Relaxed structures: P42/mnm SnO2(100) on Fddd Ag2SO4(111)

5 cells of SnO2(100) on 2 of Ag2SO4(111), with [011] along [1-10]; the film is strained by +3.2% and +0.9% in the plane and −2.6% along its normal. The learned potential PET-MAD placed the film on the substrate, for up to three pairs of terminations. DFT then relaxed up to 6 Å on each side of the interface, with the rest of the substrate held and the rest of the film rigid, and the same atoms of each slab alone.

The interface (32 Ag, 144 O, 16 S and 40 Sn atoms), relaxed in r2SCAN+rVV10:
232
Lattice="5.841 0 0 2.8542 13.5786 0 0 0 50.4" pbc="T T F"
O 5.578 0.967 6.769
Ag 1.627 2.108 6.819
O 7.005 7.757 6.769
Ag 3.054 8.898 6.819
O 3.857 2.684 7.027
O 5.284 9.473 7.027
S 4.5 1.468 7.632
S 5.927 8.258 7.632
O 1.039 4.238 7.699
Ag 4.526 4.85 7.667
O 2.466 11.027 7.699
Ag 5.953 11.639 7.667
O 3.435 0.432 7.776
O 4.862 7.221 7.776
O 2.634 5.598 8.936
O 4.061 12.387 8.936
O 5.037 1.824 8.985
S 1.538 4.608 9.039
O 6.464 8.613 8.985
S 2.965 11.397 9.039
Ag 1.681 1.051 9.446
Ag 3.108 7.841 9.446
O 2.076 3.402 9.753
O 6.255 5.173 9.838
O 3.503 10.192 9.753
O 7.682 11.962 9.838
Ag 4.43 3.867 10.44
Ag 5.856 10.656 10.44
Ag 4.33 0.468 10.874
Ag 5.757 7.258 10.874
O 1.024 1.08 11.725
O 2.451 7.869 11.725
O 3.959 5.957 11.888
O 5.386 12.746 11.888
Ag 1.468 3.375 12.168
Ag 2.895 10.164 12.168
O 3.944 2.416 12.257
O 5.371 9.205 12.257
O 1.616 5.732 12.454
S 2.788 6.642 12.488
O 3.043 12.521 12.454
S 4.215 13.431 12.488
S 4.281 2.783 13.655
O 5.453 3.694 13.689
S 5.708 9.573 13.655
O 6.88 10.483 13.689
O 1.698 0.22 13.886
O 3.125 7.01 13.886
Ag 5.601 6.051 13.975
Ag 7.029 12.84 13.975
O 3.11 3.468 14.255
O 4.537 10.258 14.255
O 4.618 1.556 14.418
O 6.045 8.345 14.418
Ag 1.254 2.192 15.141
Ag 2.681 8.981 15.141
Ag 2.961 5.378 15.666
Ag 4.388 12.167 15.666
O 5.438 6.014 16.39
O 6.865 12.803 16.39
O 1.105 4.101 16.552
O 2.532 10.891 16.552
Ag 4.455 1.519 16.832
Ag 5.882 8.309 16.832
O 1.09 0.56 16.921
O 2.517 7.349 16.921
O 4.603 3.876 17.119
O 6.03 10.665 17.119
S 5.775 4.786 17.152
S 7.202 11.576 17.152
S 1.427 0.928 18.319
S 2.854 7.717 18.319
O 2.599 1.838 18.353
O 4.026 8.627 18.353
Ag 2.747 4.195 18.639
O 6.112 5.154 18.55
Ag 4.174 10.984 18.639
O 7.539 11.943 18.55
O 6.096 1.613 18.919
O 7.524 8.402 18.919
O 3.188 6.484 19.099
O 4.653 13.264 19.059
Ag 4.236 0.414 19.822
Ag 5.742 7.044 19.779
Ag 7.591 10.405 20.389
O 3.954 2.812 20.675
Ag 5.86 4.141 20.779
O 4.957 10.875 20.89
O 1.65 2.155 21.201
O 5.824 8.666 21.332
Ag 4.556 13.296 21.389
O 3.43 9.049 21.475
S 2.806 2.981 21.607
O 2.386 4.408 21.618
Ag 3.691 6.509 21.61
S 4.77 9.652 21.72
O 5.257 0.455 22.073
O 2.541 11.71 22.632
O 5.598 5.657 22.83
O 1.756 7.049 22.816
O 6.203 12.748 22.874
O 3.208 2.512 22.973
S 7.641 12.945 22.981
O 4.958 9.952 23.155
Ag 5.894 2.388 23.252
Ag 7.535 9.44 23.342
S 6.588 6.404 23.643
Ag 3.72 4.04 24.291
Ag 4.422 11.741 24.362
O 8.017 13.376 24.391
O 5.903 7.466 24.453
O 1.453 5.432 24.569
O 3.109 8.234 25.249
O 0.828 2.741 25.284
O 7.159 10.807 25.323
O 5.29 13.529 25.393
O 4.648 5.283 25.612
Sn 4.587 7.231 26.188
Sn 6.958 12.654 26.18
Sn 2.253 1.74 26.296
Sn 6.402 4.526 26.294
Sn 2.823 9.901 26.317
O 4.092 1.04 27.032
O 2.9 11.904 27.042
O 2.332 3.724 27.083
O 6.324 6.454 27.138
O 4.643 9.181 27.084
O 1.076 0.99 27.733
O 5.219 3.671 27.738
O 3.377 6.46 27.697
O 7.485 9.122 27.741
O 5.755 11.857 27.684
Sn 3.519 4.557 28.537
Sn 5.224 1.8 28.601
Sn 1.695 7.228 28.597
Sn 5.798 9.968 28.575
Sn 4.05 12.671 28.564
O 3.554 2.652 29.459
O 1.819 5.341 29.469
O 5.884 8.095 29.497
O 4.115 10.798 29.462
O 8.189 13.489 29.459
O 0.647 2.636 30.001
O 4.748 5.375 29.966
O 2.967 8.082 29.988
O 7.049 10.803 29.979
O 5.289 13.518 29.969
Sn 2.323 1.807 30.882
Sn 6.399 4.522 30.882
Sn 4.633 7.238 30.882
Sn 2.867 9.954 30.882
Sn 6.943 12.67 30.882
O 3.971 0.959 31.808
O 2.206 3.675 31.808
O 6.281 6.391 31.808
O 4.515 9.107 31.808
O 2.75 11.822 31.808
O 1.051 0.959 32.27
O 5.127 3.674 32.27
O 3.361 6.39 32.27
O 7.436 9.106 32.27
O 5.671 11.821 32.27
Sn 5.244 1.806 33.196
Sn 3.478 4.522 33.196
Sn 1.713 7.237 33.196
Sn 5.788 9.953 33.196
Sn 4.023 12.669 33.196
O 3.594 2.652 34.121
O 1.828 5.368 34.121
O 5.903 8.084 34.121
O 4.138 10.799 34.121
O 8.213 13.515 34.121
O 0.675 2.654 34.586
O 4.75 5.369 34.586
O 2.985 8.085 34.586
O 7.06 10.801 34.586
O 5.295 13.516 34.586
Sn 2.323 1.807 35.51
Sn 6.399 4.522 35.51
Sn 4.633 7.238 35.51
Sn 2.867 9.954 35.51
Sn 6.943 12.67 35.51
O 3.971 0.959 36.436
O 2.206 3.675 36.436
O 6.281 6.391 36.436
O 4.515 9.107 36.436
O 2.75 11.822 36.436
O 1.051 0.959 36.899
O 5.127 3.674 36.899
O 3.361 6.39 36.899
O 7.436 9.106 36.899
O 5.671 11.821 36.899
Sn 5.244 1.806 37.825
Sn 3.478 4.522 37.825
Sn 1.713 7.237 37.825
Sn 5.788 9.953 37.825
Sn 4.023 12.669 37.825
O 3.594 2.658 38.745
O 1.829 5.374 38.745
O 5.904 8.09 38.745
O 4.139 10.806 38.745
O 8.214 13.521 38.745
O 0.672 2.652 39.217
O 4.748 5.368 39.217
O 2.982 8.084 39.217
O 7.058 10.8 39.217
O 5.292 13.515 39.217
Sn 2.329 1.805 40.133
Sn 6.404 4.521 40.133
Sn 4.638 7.237 40.133
Sn 2.873 9.952 40.133
Sn 6.948 12.668 40.133
O 4.002 0.968 41.038
O 2.236 3.684 41.038
O 6.312 6.399 41.038
O 4.546 9.115 41.038
O 2.78 11.831 41.038
O 1.156 1.022 41.604
O 5.231 3.738 41.604
O 3.466 6.454 41.604
O 7.541 9.17 41.604
O 5.776 11.885 41.604
Sn 5.197 1.769 42.474
Sn 3.432 4.485 42.474
Sn 1.666 7.201 42.474
Sn 5.742 9.916 42.474
Sn 3.976 12.632 42.474
O 5.598 0.094 43.505
O 3.833 2.81 43.505
O 2.067 5.525 43.505
O 6.143 8.241 43.505
O 4.377 10.957 43.505

The strained slab of P42/mnm SnO2(100) alone (80 O and 40 Sn atoms), relaxed in r2SCAN+rVV10:
120
Lattice="5.841 0 0 2.8542 13.5786 0 0 0 32" pbc="T T F"
O 2.615 0.081 6.859
O 0.849 2.797 6.858
O 4.925 5.513 6.858
O 3.159 8.228 6.858
O 7.235 10.944 6.858
Sn 2.218 1.759 7.888
Sn 6.294 4.475 7.887
Sn 4.529 7.191 7.887
Sn 2.763 9.907 7.887
Sn 6.838 12.622 7.887
O 4.023 1.019 8.754
O 2.258 3.735 8.754
O 6.334 6.451 8.753
O 4.568 9.166 8.753
O 2.802 11.882 8.754
O 1.028 0.966 9.323
O 5.104 3.682 9.322
O 3.339 6.397 9.322
O 7.415 9.113 9.322
O 5.649 11.829 9.323
Sn 5.192 1.8 10.226
Sn 3.427 4.516 10.226
Sn 1.661 7.231 10.226
Sn 5.737 9.947 10.226
Sn 3.971 12.663 10.226
O 3.536 2.648 11.141
O 1.77 5.363 11.141
O 5.846 8.079 11.142
O 4.08 10.795 11.141
O 8.155 13.511 11.141
O 0.621 2.65 11.608
O 4.696 5.365 11.608
O 2.931 8.081 11.608
O 7.006 10.797 11.608
O 5.241 13.513 11.608
Sn 2.271 1.799 12.529
Sn 6.346 4.514 12.529
Sn 4.581 7.23 12.529
Sn 2.815 9.946 12.529
Sn 6.891 12.662 12.529
O 3.919 0.951 13.454
O 2.154 3.667 13.454
O 6.229 6.383 13.454
O 4.463 9.098 13.454
O 2.698 11.814 13.454
O 0.999 0.951 13.917
O 5.074 3.666 13.917
O 3.309 6.382 13.917
O 7.384 9.098 13.917
O 5.619 11.813 13.917
Sn 5.192 1.798 14.843
Sn 3.426 4.514 14.843
Sn 1.661 7.229 14.843
Sn 5.736 9.945 14.843
Sn 3.971 12.661 14.843
O 3.541 2.644 15.768
O 1.776 5.36 15.768
O 5.851 8.076 15.768
O 4.086 10.791 15.768
O 8.161 13.507 15.768
O 0.623 2.646 16.232
O 4.698 5.361 16.232
O 2.933 8.077 16.232
O 7.008 10.793 16.232
O 5.242 13.508 16.232
Sn 2.271 1.799 17.157
Sn 6.346 4.514 17.157
Sn 4.581 7.23 17.157
Sn 2.815 9.946 17.157
Sn 6.891 12.662 17.157
O 3.919 0.951 18.083
O 2.154 3.667 18.083
O 6.229 6.383 18.083
O 4.463 9.098 18.083
O 2.698 11.814 18.083
O 0.999 0.951 18.545
O 5.074 3.666 18.545
O 3.309 6.382 18.545
O 7.384 9.098 18.545
O 5.619 11.813 18.545
Sn 5.192 1.798 19.472
Sn 3.426 4.514 19.472
Sn 1.661 7.229 19.472
Sn 5.736 9.945 19.472
Sn 3.971 12.661 19.472
O 3.542 2.65 20.391
O 1.777 5.366 20.391
O 5.852 8.082 20.391
O 4.087 10.798 20.391
O 8.162 13.513 20.391
O 0.62 2.644 20.863
O 4.696 5.36 20.863
O 2.93 8.076 20.863
O 7.006 10.792 20.863
O 5.24 13.507 20.863
Sn 2.276 1.797 21.78
Sn 6.352 4.513 21.78
Sn 4.586 7.229 21.78
Sn 2.821 9.944 21.78
Sn 6.896 12.66 21.78
O 3.95 0.96 22.685
O 2.184 3.676 22.685
O 6.26 6.391 22.685
O 4.494 9.107 22.685
O 2.728 11.823 22.685
O 1.104 1.014 23.251
O 5.179 3.73 23.251
O 3.414 6.446 23.251
O 7.489 9.162 23.251
O 5.724 11.877 23.251
Sn 5.145 1.761 24.121
Sn 3.38 4.477 24.121
Sn 1.614 7.193 24.121
Sn 5.689 9.908 24.121
Sn 3.924 12.624 24.121
O 5.546 0.086 25.152
O 3.781 2.802 25.152
O 2.015 5.517 25.152
O 6.09 8.233 25.152
O 4.325 10.949 25.152
